Relaxed structures from a DFT study of N on O's site in amorphous InGaZnO4

They can include metastable forms and reference structures, such as a clean host or a free molecule. Learned potentials proposed many of the starting structures, and made any amorphous part.

A periodic cell (Ga24In24NO95Zn24, charge -1), relaxed in HSE06:
168
Lattice="12.9211 0 0 0 12.9211 0 0 0 12.9211" pbc="T T T"
O 11.354 3.382 -0.001
O 10.691 6.815 0.024
Zn 11.925 5.259 0.118
O 3.578 12.297 0.054
Ga 8.874 6.844 0.202
O 9.073 11.498 0.217
O 8.318 3.643 0.274
In 3.711 4.706 0.477
O 2.863 6.75 0.504
Ga 9.997 0.076 0.592
O 5.934 7.88 0.645
Ga 4.105 8.179 0.831
O 1.222 11.234 0.838
O 6.448 1.487 1.148
O 5.794 4.867 1.106
O 11.385 9.709 1.093
O 3.46 2.442 1.317
In 7.342 9.741 1.282
O 0.539 2.575 1.433
O 9.631 1.646 1.462
In 12.095 7.826 1.502
Ga 12.485 11.063 1.525
Ga 7.941 2.434 1.637
O 12.879 5.871 1.646
O 11.482 12.636 1.608
O 3.655 9.681 1.73
O 8.119 6.481 1.878
In 11.486 2.691 2.039
Ga 6.221 6.456 2.017
In 2.889 11.543 2.029
Ga 2.009 3.164 2.308
Zn 1.671 6.525 2.34
Zn 4.897 1.488 2.372
O 2.833 4.843 2.389
O 4.519 7.263 2.626
O 0.894 8.435 2.64
O 10.777 4.379 2.933
O 8.695 9.918 2.899
O 6.054 10.041 2.889
O 3.742 0.084 3.128
Zn 9.42 5.7 3.113
O 10.72 7.32 3.156
O 8.092 2.926 3.362
O 12.596 11.008 3.381
Zn 12.242 5.406 3.685
In 4.175 9.169 3.71
O 4.961 2.805 3.766
Ga 9.773 8.725 3.818
In 11.267 12.588 3.824
O 11.591 1.758 3.93
O 6.215 5.859 3.93
O 9.168 0.218 4.026
Zn 3.933 5.935 3.956
Ga 0.815 9.692 3.98
O 2.484 10.596 4.019
O 1.888 2.749 4.079
O 1.045 6.056 4.226
Zn 9.623 2.171 4.35
Ga 7.204 9.731 4.27
In 6.62 3.851 4.383
O 8.123 8.165 4.639
Ga 3.531 3 4.901
O 8.67 5.312 4.978
In 2.951 12.701 5.015
O 3.294 7.655 5.101
O 0.955 0.254 5.152
Ga 7.412 6.636 5.19
O 10.569 9.571 5.211
Ga 7.875 12.738 5.209
In 0.223 2.414 5.34
O 5.476 9.395 5.362
O 6.121 0.17 5.481
O 12.043 4.308 5.488
O 3.859 4.72 5.452
Ga 1.513 7.246 5.478
O 0.481 8.779 5.612
O 7.746 10.891 5.622
O 11.275 12.381 5.866
O 3.59 1.576 6.078
O 9.56 2.721 6.189
O 6.395 3.435 6.353
In 10.123 4.713 6.469
Zn 4.694 7.947 6.546
In 9.805 11.089 6.537
In 5.661 11.174 6.642
O 3.613 11.591 6.61
Ga 12.902 12.637 6.64
O 6.512 6.858 6.777
In 11.599 8.574 6.817
O 8.634 12.882 6.938
In 5.688 1.592 6.997
O 1.624 3.562 6.954
O 10.488 6.812 7.01
Zn 0.101 4.888 7.072
O 1.294 6.447 7.176
O 0.043 1.466 7.259
In 3.034 5.098 7.292
Ga 9.087 1.638 7.54
Zn 6.689 4.976 7.459
Zn 2.329 10.757 7.708
O 0.537 11.263 7.662
Zn 2.373 1.944 7.764
O 3.935 6.845 7.962
N 10.709 10.046 8.039
O 8.614 5.059 8.101
O 5.63 9.667 8.104
O 11.548 4.303 8.213
O 5.787 12.635 8.223
Zn 6.708 8.104 8.372
O 4.382 2.067 8.545
O 7.555 1.984 8.555
Zn 12.038 2.376 8.634
Ga 9.422 6.694 8.557
Zn 1.714 7.726 8.755
O 2.856 9.284 8.754
O 10.321 1.483 8.863
O 2.178 0.538 9.141
O 8.418 8.137 9.093
O 12.817 8.352 9.081
O 5.935 4.927 9.184
Zn 7.373 0.107 9.271
O 3.103 4.412 9.298
In 12.346 10.439 9.357
Zn 9.475 9.721 9.475
In 4.224 0.189 9.572
Zn 8.011 3.713 9.593
Ga 4.467 9.565 9.564
In 4.432 6.28 9.93
O 8.908 11.864 9.936
O 11.971 12.532 9.947
Ga 11.282 4.651 10.049
O 10.496 6.373 9.965
In 4.854 3.37 10.095
Ga 10.278 0.216 10.167
O 5.492 8.099 10.227
Ga 0.824 0 10.277
O 12.788 3.148 10.285
O 2.291 6.675 10.447
In 1.46 4.598 10.532
O 1.1 11.099 10.522
O 4.136 11.171 10.463
O 9.734 3.746 10.587
In 11.826 7.643 10.906
O 10.855 9.551 10.89
O 6.528 12.892 11.117
O 4.374 1.599 11.24
O 6.748 3.196 11.171
O 12.602 5.556 11.16
O 4.783 4.999 11.613
Zn 7.894 11.587 11.633
O 9.963 1.019 11.839
Zn 6.744 8.087 11.754
O 1.007 0.879 11.874
O 7.633 6.198 11.903
Ga 1.967 7.58 12.02
In 2.355 10.755 12.031
Zn 6.244 1.563 12.148
O 3.272 8.921 12.055
Zn 5.204 11.665 12.098
Ga 9.713 2.9 12.191
O 2.155 3.649 12.226
Zn 0.166 2.601 12.27
Ga 6.744 4.665 12.384
O 0.303 8.121 12.393
O 6.536 10.36 12.375
In 2.825 1.454 12.574
Zn 10.09 9.835 12.635
O 8.514 8.646 12.788
